Relaxed structures: Nb2Cr

One point defect at a time was put into Nb2Cr: Nb vacancy; O interstitial; B interstitial. The perfect cell has 27 atoms. Its lattice was held, and the atoms relaxed.

A neutral Nb vacancy in Nb2Cr (I4/mmm), 27-atom cell, relaxed in r2SCAN:
{"group": "I4mm", "cell": {"a": 9.371, "c": 9.734}, "sites": [["Cr", "2a", 0, 0, 0.3391], ["Cr", "8c", 0.1697, 0.1697, 0.8337], ["Cr", "8d", 0, 0.331, 0.332], ["Nb", "2a", 0, 0, 0.6929], ["Nb", "8c", 0.1589, 0.1589, 0.1738], ["Nb", "8c", 0.1678, 0.1678, 0.4904], ["Nb", "8d", 0, 0.3321, 0.6781], ["Nb", "8d", 0, 0.3322, 0.9866]]}

A neutral Nb vacancy in Nb2Cr (I4/mmm), 27-atom cell, relaxed in PBEsol:
{"group": "I4mm", "cell": {"a": 9.314, "c": 9.596}, "sites": [["Cr", "2a", 0, 0, 0.3402], ["Cr", "8c", 0.1699, 0.1699, 0.8331], ["Cr", "8d", 0, 0.3313, 0.3322], ["Nb", "2a", 0, 0, 0.6929], ["Nb", "8c", 0.1593, 0.1593, 0.1726], ["Nb", "8c", 0.1674, 0.1674, 0.4921], ["Nb", "8d", 0, 0.3316, 0.988], ["Nb", "8d", 0, 0.3324, 0.6762]]}

A neutral O interstitial in Nb2Cr (I4/mmm), 27-atom cell, relaxed in r2SCAN:
{"group": "I-4m2", "cell": {"a": 9.371, "c": 9.734}, "sites": [["Cr", "2a", 0, 0, 0], ["Cr", "8g", 0.1665, 0.1665, 0.5], ["Cr", "8i", 0, 0.3257, 0.0098], ["Nb", "4e", 0, 0, 0.3439], ["Nb", "8i", 0, 0.318, 0.6479], ["Nb", "8i", 0, 0.3334, 0.3438], ["Nb", "16j", 0.1653, 0.1667, 0.1554], ["O", "2d", 0, 0.5, 0.75]]}

A neutral O interstitial in Nb2Cr (I4/mmm), 27-atom cell, relaxed in PBEsol:
{"group": "I-4m2", "cell": {"a": 9.314, "c": 9.596}, "sites": [["Cr", "2a", 0, 0, 0], ["Cr", "8g", 0.1667, 0.1667, 0.5], ["Cr", "8i", 0, 0.3254, 0.0101], ["Nb", "4e", 0, 0, 0.3423], ["Nb", "8i", 0, 0.3179, 0.648], ["Nb", "8i", 0, 0.3332, 0.3423], ["Nb", "16j", 0.1658, 0.1666, 0.1567], ["O", "2d", 0, 0.5, 0.75]]}

A neutral B interstitial in Nb2Cr (I4/mmm), 27-atom cell, relaxed in r2SCAN:
{"group": "Immm", "cell": {"a": 9.371, "b": 9.371, "c": 9.734}, "sites": [["B", "2a", 0, 0, 0], ["Cr", "2b", 0, 0.5, 0.5], ["Cr", "4e", 0.2031, 0, 0], ["Cr", "4h", 0, 0.1652, 0.5], ["Cr", "8n", 0.1681, 0.335, 0], ["Nb", "4j", 0, 0.5, 0.1546], ["Nb", "8l", 0, 0.17, 0.1578], ["Nb", "8m", 0.1675, 0, 0.3445], ["Nb", "16o", 0.1641, 0.3317, 0.343]]}

A neutral B interstitial in Nb2Cr (I4/mmm), 27-atom cell, relaxed in PBEsol:
{"group": "Immm", "cell": {"a": 9.314, "b": 9.314, "c": 9.596}, "sites": [["B", "2a", 0, 0, 0], ["Cr", "2b", 0, 0.5, 0.5], ["Cr", "4e", 0.2037, 0, 0], ["Cr", "4h", 0, 0.1654, 0.5], ["Cr", "8n", 0.1686, 0.3352, 0], ["Nb", "4j", 0, 0.5, 0.1559], ["Nb", "8l", 0, 0.1699, 0.1589], ["Nb", "8m", 0.1675, 0, 0.3433], ["Nb", "16o", 0.1642, 0.3317, 0.3416]]}
